Relaxed structures from a DFT study of S on As's site at the Ga core of the 30° Shockley partial in GaAs (F-43m)

They can include metastable forms and reference structures, such as a clean host or a free molecule. Learned potentials proposed many of the starting structures, and made any amorphous part.

The defect in the dipole's cell (As287Ga288S, charge +1), relaxed in r2SCAN:
576
Lattice="21.4436 -19.6645 0.9696 20.3312 19.6645 -0.8532 0 0 16.0337" pbc="T T T"
As 12.494 9.408 -0.361
Ga 28.724 10.209 -0.285
As 17.197 6.134 -0.184
Ga 19.517 6.942 -0.152
Ga 26.471 6.939 -0.204
As 19.488 9.395 -0.164
As 26.427 9.387 -0.206
Ga 14.829 10.217 -0.234
Ga 21.803 10.209 -0.159
As 14.854 12.679 -0.205
Ga 24.112 13.478 -0.151
As 21.914 2.851 -0.072
Ga 17.262 3.683 -0.119
Ga 24.217 3.668 -0.101
As 24.165 6.121 -0.145
As 21.804 12.662 -0.122
Ga 17.186 13.488 -0.132
As 24.137 15.931 -0.075
Ga 22.027 0.398 0.045
As 17.251 15.944 -0.046
Ga 19.582 16.778 -0.019
As 12.971 -0.457 0.142
Ga 15.216 0.415 0.053
Ga 26.861 -2.862 0.236
Ga 12.989 -2.917 0.287
As 29.294 -6.937 0.401
As 31.64 -3.584 0.394
Ga 10.731 -6.304 0.468
Ga 31.622 -6.068 0.495
As 10.759 -3.897 0.477
As 8.398 -7.02 0.603
Ga 6.1 -2.903 0.72
Ga 33.992 -2.802 0.862
As 6.14 -0.429 0.86
Ga 3.902 0.441 0.967
As 41.223 -0.423 1.1
Ga 38.934 0.411 1.161
As 4.22 2.884 1.204
As 34.153 -0.351 1.282
Ga 6.582 3.686 1.267
As 6.637 6.144 1.369
Ga 34.503 3.742 1.502
As 34.513 6.184 1.525
Ga 8.982 6.93 1.556
Ga 11.328 10.255 1.617
As 11.428 2.809 1.682
As 32.19 3.026 1.668
As 13.69 6.131 1.721
Ga 29.902 6.999 1.657
As 29.905 9.429 1.714
As 9.584 -0.623 1.764
Ga 13.744 3.676 1.797
Ga 27.672 3.667 1.839
As 27.634 6.124 1.811
Ga 16.018 6.947 1.805
As 16 9.403 1.784
As 22.959 9.389 1.842
Ga 18.325 10.214 1.837
Ga 25.264 10.206 1.802
As 25.262 12.654 1.835
As 18.433 2.857 1.91
As 25.378 2.852 1.909
Ga 20.745 3.67 1.919
As 20.681 6.123 1.861
Ga 22.991 6.938 1.851
As 18.339 12.67 1.874
Ga 20.657 13.488 1.893
As 23.22 -0.421 2.048
As 30.045 -0.404 1.952
Ga 25.52 0.398 2.007
As 20.709 15.943 1.977
Ga 23.024 16.774 1.958
As 16.279 -0.416 2.113
Ga 11.767 0.396 2.075
Ga 18.576 0.408 2.069
As 18.732 -16.789 2.208
Ga 21.044 -15.957 2.175
As 21.045 -3.686 2.19
Ga 16.412 -2.867 2.216
Ga 23.358 -2.872 2.192
As 21.105 -13.502 2.251
Ga 16.5 -12.662 2.318
Ga 23.428 -12.684 2.261
As 16.503 -10.216 2.332
As 23.451 -10.228 2.289
Ga 18.817 -9.403 2.29
Ga 25.777 -9.414 2.332
As 18.791 -6.952 2.273
As 25.769 -6.957 2.306
Ga 14.16 -6.156 2.35
Ga 21.105 -6.138 2.257
As 14.118 -3.704 2.307
As 28.054 -3.677 2.284
Ga 30.374 -2.821 2.322
Ga 28.095 -6.135 2.378
Ga 9.557 -3.01 2.408
Ga 32.162 0.673 2.379
As 30.45 -10.258 2.483
Ga 11.884 -9.43 2.453
As 11.863 -6.994 2.495
As 32.793 -6.932 2.535
Ga 7.232 -6.202 2.614
As 7.252 -3.759 2.67
Ga 7.494 0.413 2.747
Ga 35.133 -6.145 2.756
As 35.187 -3.684 2.843
Ga 37.546 -2.89 2.937
As 2.833 -0.426 2.976
Ga 0.548 0.42 3.037
As 37.788 -0.436 3.147
Ga 35.506 0.364 3.245
As 7.796 2.826 3.259
As 35.622 2.856 3.459
Ga 10.17 3.587 3.608
As 10.164 6.072 3.594
Ga 33.413 7 3.555
As 12.494 9.407 3.649
Ga 31.085 3.834 3.688
S 31.053 6.264 3.68
Ga 12.493 6.932 3.699
Ga 28.722 10.231 3.718
As 14.928 2.854 3.845
As 28.836 2.881 3.839
As 17.191 6.126 3.825
Ga 26.451 6.957 3.8
As 19.488 9.394 3.844
As 26.425 9.403 3.798
Ga 14.826 10.223 3.775
As 14.845 12.686 3.804
As 21.916 2.851 3.933
Ga 17.253 3.672 3.894
Ga 24.216 3.668 3.907
As 24.156 6.122 3.853
Ga 19.512 6.94 3.858
Ga 21.804 10.212 3.85
As 21.815 12.668 3.885
Ga 17.178 13.489 3.881
Ga 24.127 13.488 3.857
As 24.18 15.946 3.93
Ga 22.061 0.4 4.042
Ga 28.924 0.38 3.979
As 17.233 15.945 3.974
Ga 19.561 16.775 3.995
As 19.766 -0.42 4.063
As 26.634 -0.413 4.057
Ga 15.058 0.411 4.087
As 22.184 -16.783 4.173
Ga 17.585 -15.964 4.23
Ga 24.514 -15.953 4.184
As 17.576 -3.694 4.217
As 24.536 -3.688 4.22
Ga 19.879 -2.872 4.185
As 12.733 -0.436 4.198
As 17.639 -13.505 4.298
As 24.584 -13.498 4.268
Ga 19.953 -12.68 4.263
Ga 26.917 -12.685 4.332
As 19.968 -10.225 4.291
Ga 15.352 -9.421 4.35
Ga 22.287 -9.409 4.289
As 15.323 -6.972 4.34
As 22.269 -6.954 4.27
Ga 17.631 -6.146 4.279
Ga 24.591 -6.143 4.295
Ga 12.942 -2.884 4.299
Ga 26.854 -2.863 4.253
As 13.029 -10.242 4.436
As 26.951 -10.224 4.351
As 29.299 -6.933 4.408
As 31.659 -3.582 4.399
Ga 29.286 -9.407 4.46
Ga 10.671 -6.139 4.487
Ga 31.629 -6.067 4.5
As 10.638 -3.662 4.5
As 8.384 -6.991 4.604
Ga 6.169 -2.904 4.723
As 6.416 -0.44 4.818
Ga 34.035 -2.839 4.854
Ga 4.09 0.415 4.939
Ga 32.246 0.671 4.86
As 41.152 -0.425 5.129
Ga 38.865 0.414 5.203
As 4.249 2.872 5.202
As 34.367 -0.417 5.276
Ga 6.597 3.676 5.261
As 6.647 6.137 5.365
Ga 34.526 3.744 5.485
As 34.514 6.185 5.549
As 32.23 3.009 5.644
Ga 8.987 6.93 5.558
Ga 11.328 10.256 5.625
As 11.386 2.786 5.714
As 13.678 6.114 5.734
Ga 29.882 7.009 5.742
As 29.901 9.435 5.694
Ga 13.724 3.651 5.815
Ga 27.662 3.671 5.838
As 27.614 6.126 5.783
Ga 16.01 6.937 5.813
As 15.997 9.396 5.789
Ga 18.323 10.209 5.845
Ga 25.261 10.201 5.816
As 25.255 12.648 5.85
As 18.439 2.857 5.915
As 25.37 2.851 5.918
Ga 20.749 3.67 5.926
As 20.682 6.122 5.868
Ga 22.992 6.936 5.858
As 22.957 9.387 5.85
As 18.341 12.665 5.879
Ga 20.66 13.487 5.897
As 30.246 -0.344 5.95
Ga 18.595 0.408 6.04
Ga 25.481 0.397 6.048
As 20.716 15.943 5.975
Ga 23.032 16.781 5.952
As 16.303 -0.421 6.06
As 23.192 -0.425 6.074
As 18.717 -16.787 6.222
Ga 21.034 -15.955 6.187
As 21.041 -3.688 6.204
Ga 16.413 -2.873 6.209
Ga 23.352 -2.875 6.204
As 21.1 -13.5 6.26
Ga 16.499 -12.66 6.308
Ga 23.422 -12.676 6.271
As 16.503 -10.215 6.348
As 23.452 -10.221 6.297
Ga 18.816 -9.402 6.3
Ga 25.779 -9.407 6.343
As 18.788 -6.952 6.287
As 25.778 -6.947 6.314
Ga 14.165 -6.16 6.346
Ga 21.102 -6.14 6.269
As 14.12 -3.71 6.284
As 28.078 -3.657 6.289
Ga 30.404 -2.784 6.319
Ga 11.626 0.385 6.271
As 11.866 -7.001 6.436
Ga 28.107 -6.121 6.384
As 30.451 -10.259 6.49
Ga 11.884 -9.436 6.451
As 32.79 -6.932 6.546
Ga 7.225 -6.214 6.635
Ga 9.523 -3.009 6.625
As 7.226 -3.776 6.716
Ga 35.129 -6.144 6.775
As 35.173 -3.683 6.877
As 2.87 -0.417 6.915
Ga 7.35 0.433 6.948
Ga 37.526 -2.878 6.958
Ga 0.58 0.421 6.992
As 37.704 -0.418 7.202
As 9.517 -0.616 7.255
Ga 35.409 0.441 7.336
As 7.758 2.852 7.288
As 35.601 2.9 7.485
Ga 10.149 3.604 7.631
As 10.155 6.083 7.605
Ga 33.377 7.007 7.579
Ga 31.076 3.72 7.689
As 31.082 6.172 7.673
Ga 12.489 6.935 7.708
As 12.494 9.408 7.656
Ga 28.722 10.21 7.731
As 28.808 2.88 7.844
As 17.197 6.134 7.833
Ga 26.462 6.94 7.816
As 26.425 9.387 7.805
Ga 14.829 10.217 7.783
As 14.854 12.678 7.81
Ga 28.996 0.432 7.916
As 14.949 2.853 7.851
As 21.913 2.85 7.944
Ga 17.262 3.683 7.898
Ga 24.216 3.668 7.92
As 24.158 6.12 7.86
Ga 19.517 6.942 7.866
As 19.488 9.395 7.853
Ga 21.802 10.209 7.86
As 21.804 12.662 7.895
Ga 17.186 13.488 7.885
Ga 24.112 13.478 7.868
As 24.137 15.931 7.942
As 26.697 -0.413 8.033
As 17.25 15.944 7.971
Ga 19.581 16.778 7.998
As 19.725 -0.416 8.081
Ga 15.216 0.414 8.069
Ga 22.026 0.398 8.061
As 22.192 -16.784 8.172
Ga 17.581 -15.958 8.246
Ga 24.522 -15.956 8.182
As 17.563 -3.684 8.228
As 24.541 -3.686 8.226
Ga 19.868 -2.867 8.194
As 12.97 -0.457 8.158
As 17.626 -13.5 8.304
As 24.586 -13.501 8.268
Ga 19.944 -12.68 8.27
Ga 26.922 -12.696 8.333
As 19.968 -10.225 8.3
Ga 22.287 -9.409 8.298
As 22.273 -6.954 8.278
Ga 17.624 -6.136 8.29
Ga 24.594 -6.141 8.301
Ga 12.989 -2.917 8.304
Ga 26.861 -2.863 8.254
As 26.952 -10.232 8.357
Ga 15.344 -9.404 8.363
As 15.315 -6.955 8.352
As 29.295 -6.937 8.418
As 31.643 -3.585 8.411
As 13.033 -10.214 8.452
Ga 29.284 -9.412 8.467
Ga 10.731 -6.305 8.488
Ga 31.623 -6.069 8.511
As 10.759 -3.897 8.492
As 8.397 -7.02 8.606
Ga 6.099 -2.903 8.738
Ga 33.999 -2.809 8.878
As 6.14 -0.429 8.877
Ga 3.902 0.441 8.984
As 41.222 -0.423 9.116
Ga 38.933 0.412 9.177
As 4.219 2.884 9.221
As 34.162 -0.366 9.298
Ga 6.581 3.686 9.284
As 6.636 6.143 9.386
Ga 34.489 3.747 9.524
As 34.527 6.189 9.556
Ga 8.981 6.929 9.573
Ga 11.328 10.254 9.634
As 11.428 2.809 9.699
As 32.191 2.992 9.695
As 13.691 6.132 9.738
Ga 29.9 7.001 9.691
As 29.895 9.435 9.712
As 9.584 -0.624 9.781
Ga 13.744 3.676 9.814
As 27.622 6.13 9.808
Ga 16.019 6.947 9.822
As 16.001 9.404 9.801
Ga 25.268 10.202 9.823
As 18.434 2.858 9.926
As 25.379 2.852 9.927
Ga 20.746 3.671 9.936
Ga 27.672 3.674 9.871
As 20.684 6.123 9.877
Ga 22.996 6.937 9.868
As 22.962 9.388 9.858
Ga 18.326 10.214 9.855
As 18.339 12.67 9.892
As 25.264 12.651 9.851
Ga 20.658 13.488 9.911
As 30.042 -0.412 9.972
Ga 25.517 0.398 10.026
As 20.709 15.943 9.995
Ga 23.025 16.774 9.976
As 16.279 -0.414 10.13
As 23.218 -0.422 10.064
Ga 11.767 0.396 10.091
Ga 18.577 0.409 10.085
As 18.728 -16.788 10.225
Ga 21.041 -15.957 10.192
As 21.044 -3.686 10.207
Ga 16.412 -2.866 10.233
Ga 23.357 -2.873 10.208
As 21.1 -13.502 10.264
Ga 16.5 -12.665 10.329
Ga 23.423 -12.685 10.276
As 23.449 -10.229 10.305
Ga 18.815 -9.402 10.307
Ga 25.775 -9.416 10.349
As 18.792 -6.951 10.29
As 25.767 -6.959 10.322
Ga 21.104 -6.138 10.273
As 14.119 -3.702 10.323
As 28.051 -3.682 10.301
Ga 30.372 -2.827 10.338
As 16.505 -10.217 10.352
Ga 14.159 -6.154 10.369
Ga 28.093 -6.139 10.394
Ga 9.557 -3.011 10.424
Ga 32.168 0.649 10.393
As 30.449 -10.259 10.5
Ga 11.878 -9.433 10.488
As 11.864 -6.994 10.513
As 32.793 -6.934 10.552
Ga 7.236 -6.209 10.629
As 7.254 -3.764 10.684
Ga 35.134 -6.15 10.773
Ga 7.494 0.412 10.764
As 35.19 -3.692 10.86
Ga 37.545 -2.89 10.954
As 2.832 -0.426 10.993
Ga 0.547 0.42 11.053
As 37.789 -0.436 11.164
Ga 35.507 0.364 11.262
As 7.796 2.825 11.276
As 35.616 2.856 11.477
Ga 10.17 3.586 11.625
As 10.164 6.071 11.611
Ga 33.377 6.994 11.577
Ga 31.077 3.843 11.707
As 31.051 6.258 11.698
Ga 12.493 6.932 11.716
As 12.494 9.407 11.666
Ga 28.733 10.225 11.736
As 17.195 6.127 11.843
Ga 26.462 6.95 11.818
As 26.432 9.398 11.815
Ga 14.826 10.222 11.793
As 14.845 12.685 11.823
As 14.929 2.855 11.862
As 21.917 2.852 11.95
As 28.839 2.855 11.857
Ga 17.255 3.673 11.911
Ga 24.217 3.668 11.925
As 24.161 6.122 11.871
Ga 19.518 6.939 11.876
As 19.491 9.394 11.861
Ga 21.808 10.21 11.868
As 21.817 12.666 11.902
Ga 17.177 13.489 11.899
Ga 24.13 13.486 11.874
As 24.182 15.944 11.947
Ga 28.909 0.373 11.995
As 17.232 15.945 11.992
Ga 19.56 16.775 12.012
As 19.767 -0.418 12.08
As 26.625 -0.426 12.073
Ga 15.059 0.412 12.104
Ga 22.061 0.401 12.059
As 22.182 -16.782 12.19
Ga 17.578 -15.963 12.248
Ga 24.512 -15.954 12.201
As 17.58 -3.688 12.234
As 24.53 -3.694 12.236
Ga 19.881 -2.868 12.201
As 12.734 -0.434 12.215
As 17.639 -13.504 12.314
As 24.58 -13.499 12.285
Ga 19.95 -12.682 12.28
Ga 26.914 -12.687 12.348
As 19.967 -10.226 12.308
Ga 22.284 -9.411 12.306
As 22.267 -6.957 12.287
Ga 17.635 -6.139 12.296
Ga 24.588 -6.148 12.311
Ga 12.942 -2.882 12.316
Ga 26.848 -2.871 12.27
As 26.95 -10.225 12.367
Ga 15.353 -9.406 12.367
As 15.331 -6.96 12.357
As 29.298 -6.935 12.425
As 31.659 -3.585 12.416
As 13.053 -10.237 12.454
Ga 29.285 -9.409 12.477
Ga 10.672 -6.138 12.504
Ga 31.628 -6.069 12.517
As 10.639 -3.661 12.517
As 8.386 -6.995 12.621
Ga 6.171 -2.91 12.74
As 6.417 -0.444 12.835
Ga 34.039 -2.848 12.871
Ga 32.253 0.643 12.878
Ga 4.09 0.414 12.955
As 41.151 -0.424 13.147
Ga 38.864 0.415 13.221
As 4.249 2.871 13.218
As 34.378 -0.432 13.292
Ga 6.597 3.676 13.277
As 6.646 6.137 13.381
Ga 34.511 3.753 13.5
As 34.536 6.194 13.556
Ga 8.986 6.929 13.574
Ga 11.328 10.256 13.642
As 11.386 2.786 13.731
As 32.229 2.973 13.652
Ga 29.896 7.01 13.73
As 29.893 9.442 13.731
Ga 13.724 3.651 13.832
Ga 27.664 3.678 13.839
As 13.679 6.114 13.75
As 27.618 6.134 13.815
Ga 16.011 6.937 13.83
As 15.997 9.396 13.807
Ga 25.268 10.197 13.831
As 18.44 2.858 13.933
As 25.372 2.852 13.934
Ga 20.75 3.671 13.943
As 20.689 6.123 13.887
Ga 23.002 6.935 13.878
As 22.962 9.386 13.869
Ga 18.324 10.209 13.861
As 25.258 12.645 13.868
As 18.342 12.665 13.895
Ga 20.661 13.487 13.913
As 30.241 -0.355 13.962
As 20.717 15.943 13.991
Ga 23.033 16.78 13.968
As 16.304 -0.42 14.077
As 23.192 -0.425 14.091
Ga 18.596 0.409 14.057
Ga 25.481 0.397 14.062
As 18.715 -16.786 14.238
Ga 21.032 -15.955 14.205
As 21.041 -3.687 14.221
Ga 16.414 -2.87 14.226
Ga 23.352 -2.875 14.221
As 21.097 -13.5 14.279
Ga 16.507 -12.662 14.333
Ga 23.42 -12.677 14.289
As 23.45 -10.222 14.314
Ga 18.817 -9.401 14.318
As 18.79 -6.95 14.304
As 25.776 -6.95 14.331
Ga 21.103 -6.139 14.286
As 14.121 -3.707 14.301
As 28.074 -3.662 14.305
Ga 30.399 -2.789 14.335
Ga 11.627 0.385 14.289
As 16.507 -10.214 14.362
Ga 25.778 -9.408 14.36
Ga 14.165 -6.157 14.361
Ga 28.105 -6.125 14.401
As 30.451 -10.259 14.506
Ga 11.878 -9.437 14.452
As 11.868 -6.999 14.452
As 32.789 -6.932 14.563
Ga 9.524 -3.009 14.642
Ga 7.23 -6.222 14.655
As 7.228 -3.781 14.735
Ga 35.128 -6.145 14.795
As 35.172 -3.684 14.898
As 2.87 -0.418 14.931
Ga 37.524 -2.878 14.976
Ga 0.581 0.42 15.009
Ga 7.35 0.433 14.964
As 37.704 -0.418 15.221
As 9.517 -0.617 15.272
As 7.758 2.852 15.304
Ga 35.41 0.442 15.351
As 35.602 2.902 15.494
Ga 10.148 3.604 15.647
As 10.155 6.083 15.622
Ga 33.377 7.007 15.57
Ga 31.075 3.722 15.678
As 31.082 6.174 15.703
Ga 12.489 6.935 15.724
As 28.809 2.879 15.85
Ga 28.997 0.432 15.925
As 14.949 2.853 15.868
As 26.698 -0.413 16.048
As 19.725 -0.415 16.098
As 22.193 -16.784 16.189
Ga 24.522 -15.956 16.199
As 17.563 -3.684 16.245
As 24.542 -3.686 16.243
Ga 19.869 -2.866 16.211
Ga 17.582 -15.958 16.265
As 17.631 -13.5 16.329
As 24.587 -13.501 16.285
Ga 19.947 -12.68 16.294
As 19.969 -10.225 16.317
Ga 22.287 -9.408 16.316
As 22.273 -6.954 16.296
Ga 17.624 -6.136 16.305
Ga 24.594 -6.141 16.319
Ga 26.922 -12.696 16.35
As 26.952 -10.232 16.374
Ga 15.345 -9.404 16.372
As 15.316 -6.955 16.367
As 13.033 -10.213 16.457
Ga 29.285 -9.412 16.484
